Relaxed point defects in SiGe4Sn12 (Fd-3m)

Each is one defect in a periodic cell, named by the atoms that it adds and removes. Nearby atoms may have rearranged, and its site needn't be the most stable one. Unless it was free, the lattice is the bulk crystal's, which may come from another functional.

One Sn vacancy (Ge16Si4Sn47, charge +2), relaxed in r2SCAN:
67
Lattice="8.4667 0 -8.4667 8.4667 0 8.4667 0 -16.9335 0" pbc="T T T"
Sn 9.543 -10.802 -7.372
Sn 7.391 -3.118 -6.505
Sn 7.323 -9.6 -6.114
Sn 11.517 -10.755 -5.384
Sn 6.141 -5.383 -5.354
Sn 6.621 -15.792 -5.323
Sn 9.634 -1.845 -5.31
Ge 9.259 -16.134 -4.843
Ge 4.901 -12.025 -3.522
Ge 7.758 -9.171 -3.52
Ge 13.377 -3.563 -3.516
Sn 5.383 -14.61 -3.099
Sn 10.347 -9.686 -3.065
Sn 7.338 -6.568 -3.087
Sn 13.823 -6.159 -3.097
Sn 10.802 -3.03 -3.053
Sn 9.99 -15.278 -2.311
Sn 3.106 -5.378 -2.348
Si 6.292 -10.568 -2.1
Si 14.839 -2.176 -2.088
Sn 3.099 -15.816 -1.967
Sn 11.551 -7.367 -1.921
Sn 9.604 -5.341 -1.915
Sn 7.41 -14.609 -1.16
Sn 10.226 -11.746 -1.12
Sn 2.296 -9.596 -1.135
Sn 5.355 -6.546 -1.109
Sn 15.801 -6.158 -1.121
Sn 1.918 -3.132 -1.111
Sn 10.808 -0.932 -1.146
Sn 13.93 -15.222 -1.037
Ge 4.882 -9.134 -0.673
Ge 7.618 -12.021 -0.621
Ge 16.268 -3.576 -0.644
Ge 13.413 -0.834 -0.594
Ge 3.573 -16.278 0.601
Ge 0.635 -13.393 0.591
Ge 12.006 -7.824 0.666
Ge 9.176 -4.876 0.672
Sn 6.176 -15.855 1.071
Sn 11.562 -10.453 1.086
Sn 14.603 -7.355 1.13
Sn 6.574 -5.333 1.126
Sn 9.61 -2.255 1.091
Sn 3.103 -1.914 1.14
Sn 14.997 -13.813 1.177
Si 2.068 -14.87 1.948
Sn 5.331 -9.559 1.916
Sn 7.284 -11.551 1.969
Sn 13.879 -1.158 2.01
Si 10.582 -6.356 2.094
Sn 7.33 -1.153 2.335
Sn 13.809 -11.561 2.366
Sn 5.346 -3.111 2.362
Sn 6.139 -13.886 3.059
Sn 9.606 -10.378 3.09
Sn 6.557 -7.312 3.099
Sn 11.556 -2.33 3.1
Ge 3.528 -13.377 3.222
Ge 9.148 -7.787 3.523
Ge 12.009 -4.924 3.528
Ge 7.772 -0.735 4.928
Sn 7.306 -15.067 5.316
Sn 10.78 -11.566 5.353
Sn 10.366 -1.167 5.369
Sn 9.586 -7.341 6.116
Sn 9.577 -13.842 6.479

One Sn vacancy (Ge16Si4Sn47, charge -2), relaxed in r2SCAN:
67
Lattice="8.4667 0 -8.4667 8.4667 0 8.4667 0 -16.9335 0" pbc="T T T"
Sn 9.577 -10.828 -7.332
Sn 7.407 -3.097 -6.509
Sn 7.324 -9.618 -6.12
Sn 6.152 -5.367 -5.364
Sn 6.673 -15.757 -5.334
Sn 11.525 -10.904 -5.308
Sn 9.634 -1.798 -5.287
Ge 9.33 -16.081 -4.84
Ge 11.852 -13.546 -4.846
Ge 4.934 -12.032 -3.535
Ge 7.785 -9.175 -3.521
Ge 13.383 -3.533 -3.516
Sn 7.354 -6.566 -3.097
Sn 13.817 -6.142 -3.095
Sn 5.509 -14.599 -3.03
Sn 10.363 -9.727 -3.009
Sn 10.813 -2.966 -2.996
Sn 10.604 -14.823 -2.486
Sn 3.106 -5.361 -2.341
Si 6.32 -10.572 -2.088
Si 14.846 -2.132 -2.085
Sn 3.146 -15.777 -1.973
Sn 11.544 -7.369 -1.918
Sn 9.619 -5.32 -1.916
Sn 13.535 -15.077 -1.197
Sn 7.668 -14.586 -1.185
Sn 10.342 -11.894 -1.173
Sn 10.824 -0.802 -1.152
Sn 2.3 -9.609 -1.128
Sn 5.366 -6.556 -1.124
Sn 15.807 -6.145 -1.123
Sn 1.934 -3.092 -1.125
Ge 4.887 -9.145 -0.659
Ge 7.714 -11.969 -0.625
Ge 13.452 -0.749 -0.615
Ge 3.609 -16.243 0.601
Ge 0.62 -13.402 0.599
Ge 12.001 -7.821 0.674
Ge 9.163 -4.881 0.683
Sn 6.228 -15.772 1.035
Sn 14.933 -13.872 1.043
Sn 11.54 -10.46 1.037
Sn 14.599 -7.358 1.13
Sn 6.558 -5.345 1.139
Sn 9.619 -2.242 1.05
Sn 3.107 -1.875 1.146
Si 2.126 -14.812 1.946
Sn 5.293 -9.615 1.947
Sn 7.267 -11.589 1.961
Sn 13.906 -1.115 1.975
Si 10.582 -6.353 2.102
Sn 13.806 -11.598 2.322
Sn 7.353 -1.102 2.328
Sn 5.364 -3.081 2.355
Sn 6.029 -13.874 3.114
Sn 9.593 -10.398 3.067
Sn 6.539 -7.343 3.1
Sn 11.574 -2.304 3.073
Ge 9.147 -7.795 3.526
Ge 12.017 -4.907 3.53
Ge 7.772 -0.67 4.937
Sn 10.792 -11.577 5.342
Sn 7.212 -15.028 5.41
Sn 10.384 -1.119 5.352
Sn 9.598 -7.343 6.122
Sn 9.562 -13.847 6.485
Ge 7.812 -3.556 7.812

One Sn vacancy (Ge16Si4Sn47, charge -4), loosely relaxed in r2SCAN:
67
Lattice="8.4667 0 -8.4667 8.4667 0 8.4667 0 -16.9335 0" pbc="T T T"
Sn 9.555 -10.809 -7.369
Sn 7.392 -3.083 -6.517
Sn 7.313 -9.629 -6.118
Sn 11.517 -10.9 -5.363
Sn 6.16 -5.361 -5.36
Sn 6.671 -15.763 -5.344
Sn 9.633 -1.796 -5.318
Ge 9.316 -16.095 -4.828
Ge 11.858 -13.522 -4.835
Ge 4.942 -12.032 -3.53
Ge 7.799 -9.183 -3.52
Ge 13.368 -3.521 -3.515
Sn 7.36 -6.576 -3.097
Sn 13.815 -6.126 -3.088
Sn 5.509 -14.608 -3.027
Sn 10.392 -9.726 -3.025
Sn 10.791 -2.966 -3.002
Sn 10.586 -14.826 -2.488
Sn 3.114 -5.358 -2.34
Si 6.347 -10.588 -2.081
Si 14.823 -2.121 -2.077
Sn 3.147 -15.784 -1.966
Sn 11.55 -7.366 -1.911
Sn 9.62 -5.327 -1.914
Sn 13.514 -15.018 -1.174
Sn 7.664 -14.626 -1.165
Sn 10.427 -11.885 -1.168
Sn 2.319 -9.593 -1.127
Sn 5.368 -6.571 -1.125
Sn 15.811 -6.142 -1.12
Sn 1.926 -3.104 -1.117
Sn 10.761 -0.814 -1.137
Ge 4.915 -9.162 -0.662
Ge 16.262 -3.548 -0.658
Ge 7.774 -11.98 -0.639
Ge 13.415 -0.722 -0.628
Ge 3.588 -16.249 0.609
Ge 0.641 -13.386 0.591
Ge 12.011 -7.799 0.687
Ge 9.149 -4.91 0.682
Sn 6.195 -15.767 1.032
Sn 14.964 -13.871 1.034
Sn 9.63 -2.29 1.05
Sn 11.531 -10.421 1.053
Sn 14.612 -7.353 1.136
Sn 6.547 -5.354 1.138
Sn 3.12 -1.887 1.127
Sn 5.308 -9.625 1.944
Si 2.121 -14.807 1.959
Sn 7.289 -11.599 1.95
Sn 13.88 -1.109 1.959
Si 10.59 -6.35 2.1
Sn 13.798 -11.604 2.324
Sn 7.36 -1.105 2.32
Sn 5.374 -3.079 2.353
Sn 6.024 -13.871 3.107
Sn 9.593 -10.388 3.09
Sn 6.534 -7.344 3.105
Sn 11.566 -2.314 3.087
Ge 9.148 -7.786 3.527
Ge 12.022 -4.914 3.533
Ge 7.758 -0.674 4.935
Sn 7.197 -15.031 5.419
Sn 10.8 -11.578 5.357
Sn 10.371 -1.124 5.363
Sn 9.6 -7.338 6.12
Sn 9.557 -13.854 6.488

One Sn vacancy (Ge16Si4Sn47, charge +1, atomic moments summing to 0.6 μB), relaxed in r2SCAN:
67
Lattice="8.4667 0 -8.4667 8.4667 0 8.4667 0 -16.9335 0" pbc="T T T"
Sn 9.53 -10.801 -7.383
Sn 7.405 -3.106 -6.485
Sn 7.302 -9.617 -6.118
Sn 11.508 -10.716 -5.401
Sn 6.151 -5.385 -5.357
Sn 6.652 -15.756 -5.338
Sn 9.646 -1.802 -5.283
Ge 9.311 -16.071 -4.79
Ge 4.902 -12.028 -3.536
Ge 7.761 -9.188 -3.528
Ge 13.382 -3.56 -3.498
Sn 5.402 -14.612 -3.1
Sn 7.343 -6.583 -3.093
Sn 13.824 -6.162 -3.089
Sn 10.34 -9.736 -3.03
Sn 10.803 -3.036 -3.039
Sn 3.107 -5.373 -2.345
Sn 10.072 -15.294 -2.184
Si 6.292 -10.576 -2.106
Si 14.84 -2.162 -2.064
Sn 3.101 -15.801 -1.969
Sn 11.55 -7.389 -1.926
Sn 9.608 -5.356 -1.919
Sn 13.569 -15.104 -1.152
Sn 10.267 -11.893 -1.173
Sn 7.42 -14.602 -1.142
Sn 2.293 -9.603 -1.149
Sn 5.36 -6.55 -1.121
Sn 15.806 -6.158 -1.116
Sn 1.922 -3.124 -1.105
Sn 10.848 -0.998 -1.087
Ge 4.88 -9.137 -0.685
Ge 7.646 -12.008 -0.636
Ge 16.272 -3.575 -0.629
Ge 13.449 -0.77 -0.585
Ge 3.578 -16.264 0.603
Ge 0.605 -13.392 0.587
Ge 12.001 -7.845 0.659
Ge 9.172 -4.898 0.673
Sn 11.557 -10.493 1.037
Sn 6.184 -15.85 1.084
Sn 14.937 -13.859 1.069
Sn 14.593 -7.363 1.126
Sn 6.564 -5.338 1.127
Sn 9.603 -2.286 1.124
Sn 3.104 -1.9 1.152
Si 2.082 -14.835 1.941
Sn 7.289 -11.545 1.946
Sn 5.335 -9.551 1.905
Sn 13.9 -1.135 2.011
Si 10.589 -6.366 2.092
Sn 13.808 -11.604 2.337
Sn 5.349 -3.109 2.376
Sn 7.334 -1.149 2.362
Sn 6.194 -13.884 3.079
Ge 3.595 -13.318 3.11
Sn 9.617 -10.388 3.062
Sn 6.564 -7.314 3.103
Sn 11.576 -2.323 3.111
Ge 9.157 -7.799 3.519
Ge 12.017 -4.924 3.529
Ge 7.764 -0.712 4.956
Sn 10.774 -11.577 5.338
Sn 7.218 -15.065 5.423
Sn 10.366 -1.155 5.376
Sn 9.59 -7.342 6.113
Sn 9.554 -13.842 6.481

One Sn vacancy (Ge16Si4Sn47, charge -1, atomic moments summing to 0.6 μB), relaxed in r2SCAN:
67
Lattice="8.4667 0 -8.4667 8.4667 0 8.4667 0 -16.9335 0" pbc="T T T"
Sn 9.567 -10.837 -7.348
Sn 7.412 -3.094 -6.5
Sn 7.329 -9.62 -6.117
Sn 6.666 -15.758 -5.355
Sn 6.155 -5.371 -5.364
Sn 11.524 -10.889 -5.338
Sn 9.648 -1.802 -5.271
Ge 9.325 -16.072 -4.865
Ge 11.855 -13.528 -4.879
Ge 4.929 -12.019 -3.532
Ge 7.778 -9.172 -3.518
Ge 13.391 -3.54 -3.508
Sn 5.486 -14.599 -3.075
Sn 10.368 -9.705 -3.058
Sn 7.353 -6.565 -3.092
Sn 13.825 -6.146 -3.092
Sn 10.823 -2.971 -2.982
Sn 10.639 -14.819 -2.479
Sn 3.11 -5.362 -2.343
Si 6.306 -10.557 -2.089
Si 14.848 -2.138 -2.077
Sn 3.147 -15.787 -1.981
Sn 11.55 -7.371 -1.917
Sn 9.62 -5.326 -1.914
Sn 13.543 -15.087 -1.202
Sn 7.592 -14.544 -1.173
Sn 10.296 -11.84 -1.183
Sn 2.295 -9.604 -1.127
Sn 5.365 -6.551 -1.12
Sn 15.808 -6.145 -1.116
Sn 1.934 -3.096 -1.116
Sn 10.821 -0.809 -1.136
Ge 4.878 -9.135 -0.658
Ge 7.688 -11.943 -0.608
Ge 16.281 -3.558 -0.645
Ge 13.448 -0.754 -0.611
Ge 3.62 -16.244 0.589
Ge 0.618 -13.407 0.585
Ge 12.003 -7.837 0.673
Ge 9.165 -4.887 0.683
Sn 14.935 -13.871 1.03
Sn 6.24 -15.797 1.065
Sn 11.553 -10.479 1.056
Sn 14.602 -7.364 1.133
Sn 6.558 -5.341 1.139
Sn 9.627 -2.255 1.059
Sn 3.11 -1.879 1.153
Si 2.132 -14.813 1.928
Sn 5.295 -9.596 1.945
Sn 7.254 -11.579 1.981
Sn 13.903 -1.123 1.98
Si 10.585 -6.359 2.1
Sn 13.825 -11.606 2.326
Sn 7.365 -1.127 2.344
Sn 5.363 -3.085 2.364
Sn 6.036 -13.88 3.12
Sn 9.594 -10.398 3.072
Sn 6.543 -7.336 3.101
Sn 11.576 -2.312 3.08
Ge 9.148 -7.795 3.524
Ge 12.018 -4.912 3.527
Ge 7.777 -0.681 4.946
Sn 10.79 -11.574 5.348
Sn 7.222 -15.037 5.407
Sn 10.385 -1.132 5.355
Sn 9.598 -7.338 6.12
Sn 9.568 -13.852 6.478

One Sn vacancy (Ge16Si4Sn47, charge -3, atomic moments summing to 0.6 μB), relaxed in r2SCAN:
67
Lattice="8.4667 0 -8.4667 8.4667 0 8.4667 0 -16.9335 0" pbc="T T T"
Sn 9.566 -10.821 -7.347
Sn 7.404 -3.091 -6.509
Sn 7.315 -9.628 -6.118
Sn 6.154 -5.367 -5.365
Sn 6.675 -15.756 -5.337
Sn 11.52 -10.905 -5.33
Sn 9.637 -1.795 -5.294
Ge 9.328 -16.083 -4.831
Ge 11.856 -13.537 -4.843
Ge 4.937 -12.034 -3.529
Ge 7.787 -9.179 -3.519
Ge 13.378 -3.526 -3.514
Sn 7.355 -6.57 -3.097
Sn 13.814 -6.135 -3.091
Sn 5.516 -14.603 -3.022
Sn 10.371 -9.731 -3.015
Sn 10.807 -2.958 -2.99
Sn 10.608 -14.811 -2.492
Sn 3.109 -5.359 -2.343
Si 6.328 -10.579 -2.082
Si 14.838 -2.128 -2.078
Sn 3.148 -15.779 -1.971
Sn 11.543 -7.371 -1.915
Sn 9.62 -5.32 -1.915
Sn 13.516 -15.051 -1.189
Sn 7.681 -14.613 -1.175
Sn 10.377 -11.898 -1.173
Sn 2.304 -9.602 -1.128
Sn 5.365 -6.562 -1.123
Sn 15.807 -6.144 -1.121
Sn 1.933 -3.095 -1.122
Sn 10.793 -0.789 -1.144
Ge 4.895 -9.151 -0.659
Ge 16.274 -3.553 -0.653
Ge 7.737 -11.98 -0.632
Ge 13.436 -0.738 -0.618
Ge 3.601 -16.245 0.603
Ge 0.626 -13.394 0.593
Ge 12.004 -7.815 0.68
Ge 9.157 -4.892 0.682
Sn 6.216 -15.768 1.03
Sn 14.943 -13.873 1.035
Sn 11.534 -10.448 1.038
Sn 9.627 -2.26 1.041
Sn 14.604 -7.36 1.132
Sn 6.553 -5.346 1.139
Sn 3.113 -1.878 1.141
Si 2.123 -14.809 1.948
Sn 5.297 -9.619 1.947
Sn 7.273 -11.595 1.956
Sn 13.9 -1.111 1.97
Si 10.584 -6.353 2.1
Sn 13.798 -11.606 2.324
Sn 7.363 -1.099 2.323
Sn 5.374 -3.074 2.356
Sn 6.028 -13.877 3.113
Sn 9.592 -10.397 3.073
Sn 6.536 -7.343 3.102
Sn 11.571 -2.307 3.073
Ge 9.147 -7.793 3.525
Ge 12.018 -4.909 3.528
Ge 7.767 -0.674 4.937
Sn 10.794 -11.578 5.347
Sn 7.201 -15.034 5.417
Sn 10.381 -1.121 5.354
Sn 9.598 -7.339 6.119
Sn 9.558 -13.852 6.485

One Ge vacancy (Ge15Si4Sn48, charge +2), relaxed in r2SCAN:
67
Lattice="8.4667 0 -8.4667 8.4667 0 8.4667 0 -16.9335 0" pbc="T T T"
Sn 7.294 -3.118 -6.594
Sn 7.449 -9.651 -6.118
Sn 6.47 -15.82 -5.383
Sn 6.146 -5.375 -5.357
Sn 9.575 -2 -5.391
Ge 9.044 -16.358 -4.979
Ge 13.369 -3.549 -3.55
Ge 4.943 -12.005 -3.519
Ge 7.8 -9.157 -3.533
Sn 5.384 -14.605 -3.092
Sn 7.346 -6.566 -3.101
Sn 13.838 -6.13 -3.082
Sn 10.776 -3.114 -3.11
Sn 10.395 -9.583 -3.043
Sn 9.702 -15.659 -2.469
Sn 11.719 -13.635 -2.37
Sn 3.116 -5.375 -2.329
Si 6.372 -10.575 -2.096
Sn 3.099 -15.82 -1.998
Sn 11.607 -7.317 -1.858
Sn 9.598 -5.372 -1.886
Sn 1.887 -3.124 -1.166
Sn 10.771 -1.066 -1.207
Sn 13.836 -15.054 -1.114
Sn 7.367 -14.6 -1.116
Sn 5.381 -6.543 -1.117
Sn 10.374 -11.519 -1.041
Sn 2.34 -9.631 -1.031
Ge 7.774 -12.018 -0.669
Ge 4.934 -9.138 -0.678
Ge 13.362 -0.71 -0.708
Ge 3.53 -16.348 0.572
Ge 0.594 -13.443 0.561
Ge 12.062 -7.754 0.721
Ge 9.166 -4.877 0.69
Sn 14.953 -13.815 1.138
Sn 14.687 -7.368 1.15
Sn 6.576 -5.345 1.136
Sn 9.553 -2.246 1.075
Sn 3.095 -1.988 1.099
Sn 6.042 -15.654 1.23
Sn 11.619 -10.335 1.192
Sn 1.307 -10.959 1.285
Si 1.745 -15.206 1.727
Sn 7.371 -11.51 1.913
Sn 5.402 -9.544 1.912
Sn 13.782 -1.147 1.881
Si 10.595 -6.329 2.126
Sn 5.365 -3.102 2.328
Sn 7.274 -1.062 2.31
Sn 13.867 -11.544 2.367
Sn 9.632 -10.343 3.146
Sn 6.579 -7.299 3.135
Sn 11.522 -2.332 3.064
Sn 5.996 -13.62 3.252
Sn 3.335 -10.942 3.316
Ge 12.016 -4.91 3.549
Ge 9.173 -7.76 3.573
Ge 7.752 -0.696 4.898
Sn 10.346 -1.146 5.329
Sn 7.31 -15.044 5.355
Sn 10.824 -11.531 5.391
Sn 9.617 -7.361 6.185
Si 6.335 -2.125 6.333
Sn 9.606 -13.818 6.459
Sn 7.354 -6.15 7.344
Ge 7.764 -3.553 7.76

One Ge vacancy (Ge15Si4Sn48, charge -2, atomic moments summing to 1 μB), loosely relaxed in r2SCAN:
67
Lattice="8.4667 0 -8.4667 8.4667 0 8.4667 0 -16.9335 0" pbc="T T T"
Ge 9.088 -13.409 -7.809
Sn 7.304 -3.11 -6.584
Si 10.377 -15.009 -6.457
Sn 7.45 -9.649 -6.132
Sn 6.473 -15.803 -5.364
Sn 6.161 -5.381 -5.366
Sn 9.562 -1.954 -5.36
Ge 9.038 -16.325 -4.88
Ge 4.939 -12.007 -3.542
Ge 7.855 -9.166 -3.546
Sn 5.365 -14.596 -3.064
Sn 10.473 -9.672 -3.131
Sn 7.387 -6.574 -3.114
Sn 10.787 -3.109 -3.098
Sn 11.661 -13.739 -2.758
Sn 9.635 -15.71 -2.33
Sn 3.116 -5.365 -2.326
Si 6.387 -10.579 -2.124
Si 14.794 -2.1 -2.129
Sn 3.07 -15.773 -1.923
Sn 11.609 -7.377 -1.9
Sn 9.646 -5.388 -1.895
Sn 1.897 -3.097 -1.152
Sn 13.694 -14.993 -1.147
Sn 7.328 -14.592 -1.063
Sn 10.444 -11.674 -1.146
Sn 2.358 -9.635 -1.051
Sn 5.397 -6.547 -1.145
Sn 10.757 -1.101 -1.149
Ge 7.819 -11.998 -0.687
Ge 4.957 -9.135 -0.705
Ge 13.357 -0.677 -0.7
Ge 3.493 -16.291 0.655
Ge 12.06 -7.791 0.697
Ge 9.173 -4.908 0.688
Sn 14.957 -13.837 1.103
Sn 11.593 -10.39 1.109
Sn 14.676 -7.382 1.138
Sn 6.576 -5.354 1.133
Sn 9.547 -2.287 1.117
Sn 3.081 -1.941 1.13
Sn 6.019 -15.617 1.267
Sn 1.345 -10.912 1.308
Sn 7.349 -11.524 1.892
Sn 5.353 -9.547 1.896
Sn 13.787 -1.135 1.886
Si 10.617 -6.346 2.116
Sn 13.858 -11.552 2.337
Sn 5.371 -3.085 2.318
Sn 7.281 -1.032 2.325
Sn 9.624 -10.365 3.096
Sn 6.602 -7.333 3.104
Sn 11.531 -2.326 3.095
Sn 5.801 -13.535 3.247
Sn 3.441 -11.184 3.284
Ge 12.029 -4.916 3.548
Ge 9.199 -7.771 3.565
Ge 4.917 -3.542 4.905
Ge 7.743 -0.632 4.922
Sn 7.238 -14.958 5.344
Sn 10.803 -11.554 5.373
Sn 5.383 -6.137 5.357
Sn 10.344 -1.101 5.35
Sn 9.633 -7.368 6.176
Sn 9.545 -13.808 6.529
Sn 7.357 -6.145 7.336
Ge 7.769 -3.541 7.762

One Ge vacancy (Ge15Si4Sn48, charge -4), relaxed in r2SCAN:
67
Lattice="8.4667 0 -8.4667 8.4667 0 8.4667 0 -16.9335 0" pbc="T T T"
Sn 9.741 -10.876 -7.182
Sn 7.342 -3.093 -6.567
Sn 7.395 -9.632 -6.126
Sn 6.562 -15.778 -5.379
Sn 6.162 -5.358 -5.353
Sn 9.606 -1.892 -5.372
Sn 11.734 -11.289 -5.133
Ge 9.173 -16.224 -4.989
Ge 4.919 -12.011 -3.564
Ge 7.796 -9.161 -3.528
Sn 5.384 -14.602 -3.099
Sn 10.413 -9.633 -3.139
Sn 7.354 -6.567 -3.09
Sn 10.788 -3.086 -3.097
Sn 11.738 -13.611 -2.761
Sn 9.723 -15.648 -2.415
Sn 3.107 -5.371 -2.325
Si 6.334 -10.588 -2.113
Si 14.802 -2.117 -2.124
Sn 3.099 -15.777 -1.931
Sn 11.569 -7.373 -1.881
Sn 9.626 -5.364 -1.892
Sn 13.772 -14.984 -1.193
Sn 10.776 -1.056 -1.157
Sn 7.385 -14.6 -1.125
Sn 10.398 -11.624 -1.127
Sn 2.317 -9.646 -1.073
Sn 5.364 -6.585 -1.118
Sn 1.909 -3.099 -1.141
Ge 7.78 -11.994 -0.669
Ge 4.916 -9.177 -0.653
Ge 13.387 -0.663 -0.703
Ge 3.536 -16.247 0.652
Ge 0.697 -13.427 0.689
Ge 12.032 -7.778 0.719
Ge 9.152 -4.911 0.699
Sn 15.015 -13.826 1.073
Sn 11.544 -10.37 1.133
Sn 9.572 -2.292 1.108
Sn 3.117 -1.902 1.112
Sn 6.113 -15.666 1.204
Sn 14.642 -7.363 1.155
Sn 6.554 -5.384 1.151
Sn 13.831 -1.11 1.888
Sn 7.288 -11.681 1.95
Sn 5.281 -9.673 1.958
Si 2.21 -14.77 2.137
Si 10.594 -6.34 2.129
Sn 13.829 -11.566 2.31
Sn 5.367 -3.103 2.325
Sn 7.306 -1.075 2.324
Sn 9.545 -10.386 3.097
Sn 6.548 -7.399 3.096
Sn 11.564 -2.313 3.086
Sn 5.615 -13.696 3.252
Ge 12.026 -4.909 3.548
Ge 9.159 -7.777 3.562
Ge 4.917 -3.557 4.916
Ge 7.764 -0.661 4.926
Sn 7.3 -14.976 5.262
Sn 10.775 -11.577 5.354
Sn 5.362 -6.16 5.361
Sn 10.367 -1.112 5.35
Sn 9.617 -7.368 6.162
Sn 9.551 -13.838 6.546
Sn 7.343 -6.151 7.344
Ge 7.777 -3.549 7.774

One Ge vacancy (Ge15Si4Sn48, charge +1, atomic moments summing to 0.5 μB), relaxed in r2SCAN:
67
Lattice="8.4667 0 -8.4667 8.4667 0 8.4667 0 -16.9335 0" pbc="T T T"
Si 10.184 -15.205 -6.709
Sn 7.291 -3.117 -6.594
Sn 7.489 -9.668 -6.124
Sn 6.453 -15.823 -5.359
Sn 6.164 -5.391 -5.364
Sn 9.566 -1.994 -5.379
Ge 9.024 -16.358 -4.931
Ge 4.954 -11.997 -3.519
Ge 7.88 -9.181 -3.544
Sn 5.365 -14.595 -3.068
Sn 10.497 -9.687 -3.088
Sn 7.392 -6.587 -3.119
Sn 10.782 -3.123 -3.107
Sn 9.614 -15.727 -2.379
Sn 11.624 -13.744 -2.349
Sn 3.126 -5.365 -2.334
Si 6.404 -10.569 -2.111
Si 14.787 -2.101 -2.138
Sn 3.053 -15.791 -1.989
Sn 11.628 -7.364 -1.893
Sn 9.636 -5.398 -1.892
Sn 1.877 -3.109 -1.183
Sn 10.756 -1.104 -1.178
Sn 13.777 -15.051 -1.081
Sn 7.316 -14.593 -1.064
Sn 5.408 -6.531 -1.147
Sn 10.403 -11.579 -1.032
Sn 2.368 -9.63 -1.021
Ge 7.798 -12.01 -0.676
Ge 4.963 -9.118 -0.708
Ge 13.348 -0.711 -0.691
Ge 3.482 -16.345 0.577
Ge 0.584 -13.436 0.573
Ge 12.08 -7.765 0.702
Ge 9.179 -4.886 0.684
Sn 14.948 -13.827 1.147
Sn 14.706 -7.384 1.138
Sn 6.587 -5.341 1.124
Sn 9.529 -2.256 1.097
Sn 3.076 -1.99 1.097
Sn 11.631 -10.341 1.178
Sn 5.968 -15.592 1.278
Sn 1.377 -10.981 1.316
Sn 7.413 -11.48 1.891
Sn 5.447 -9.517 1.874
Sn 13.77 -1.151 1.895
Si 10.616 -6.334 2.116
Sn 5.363 -3.094 2.311
Sn 7.242 -1.023 2.308
Sn 13.881 -11.54 2.367
Sn 9.659 -10.333 3.143
Sn 6.603 -7.289 3.123
Sn 11.508 -2.335 3.078
Sn 5.858 -13.455 3.222
Sn 3.51 -11.085 3.268
Ge 12.031 -4.914 3.543
Ge 9.196 -7.752 3.575
Ge 4.907 -3.54 4.901
Ge 7.711 -0.629 4.896
Sn 7.201 -14.955 5.326
Sn 10.31 -1.115 5.321
Sn 10.83 -11.529 5.398
Sn 5.384 -6.123 5.37
Sn 9.635 -7.359 6.191
Sn 9.545 -13.798 6.453
Sn 7.363 -6.141 7.336
Ge 7.755 -3.537 7.752

One Ge vacancy (Ge15Si4Sn48, charge -1, atomic moments summing to 0.4 μB), loosely relaxed in r2SCAN:
67
Lattice="8.4667 0 -8.4667 8.4667 0 8.4667 0 -16.9335 0" pbc="T T T"
Ge 9.055 -13.459 -7.829
Sn 7.293 -3.115 -6.584
Si 10.315 -15.028 -6.455
Sn 7.49 -9.671 -6.14
Sn 6.172 -5.402 -5.377
Sn 9.548 -1.964 -5.351
Sn 6.45 -15.824 -5.341
Ge 9.011 -16.341 -4.849
Ge 7.919 -9.193 -3.561
Ge 4.953 -12 -3.537
Sn 5.34 -14.599 -3.056
Sn 10.539 -9.762 -3.104
Sn 7.415 -6.597 -3.129
Sn 10.787 -3.124 -3.101
Sn 11.601 -13.833 -2.672
Sn 9.572 -15.759 -2.284
Sn 3.129 -5.354 -2.331
Si 6.42 -10.577 -2.139
Si 14.785 -2.093 -2.13
Sn 3.039 -15.768 -1.927
Sn 11.634 -7.397 -1.926
Sn 9.662 -5.409 -1.899
Sn 5.421 -6.526 -1.164
Sn 1.885 -3.092 -1.163
Sn 13.629 -15.018 -1.066
Sn 10.464 -11.735 -1.102
Sn 10.746 -1.131 -1.141
Sn 7.279 -14.6 -1.035
Sn 2.382 -9.625 -1.042
Ge 7.829 -12.018 -0.708
Ge 4.983 -9.114 -0.742
Ge 13.34 -0.705 -0.68
Ge 3.429 -16.29 0.657
Ge 12.077 -7.794 0.678
Ge 9.188 -4.898 0.68
Sn 14.933 -13.853 1.137
Sn 11.617 -10.386 1.111
Sn 14.702 -7.4 1.124
Sn 6.587 -5.324 1.117
Sn 9.523 -2.272 1.127
Sn 3.058 -1.948 1.129
Sn 5.927 -15.571 1.292
Sn 1.362 -10.98 1.275
Sn 5.473 -9.501 1.835
Sn 7.427 -11.481 1.856
Sn 13.767 -1.153 1.904
Si 10.632 -6.345 2.103
Sn 13.873 -11.548 2.345
Sn 5.365 -3.063 2.309
Sn 7.249 -0.983 2.324
Sn 9.67 -10.345 3.112
Sn 6.626 -7.286 3.102
Sn 11.506 -2.331 3.103
Sn 5.825 -13.403 3.223
Sn 3.551 -11.104 3.179
Ge 12.039 -4.919 3.542
Ge 9.216 -7.758 3.561
Ge 4.917 -3.535 4.897
Ge 7.703 -0.588 4.923
Sn 10.308 -1.088 5.346
Sn 7.136 -14.917 5.399
Sn 10.82 -11.544 5.386
Sn 5.395 -6.125 5.354
Sn 9.647 -7.358 6.176
Sn 9.521 -13.793 6.501
Sn 7.368 -6.141 7.33
Ge 7.759 -3.536 7.759
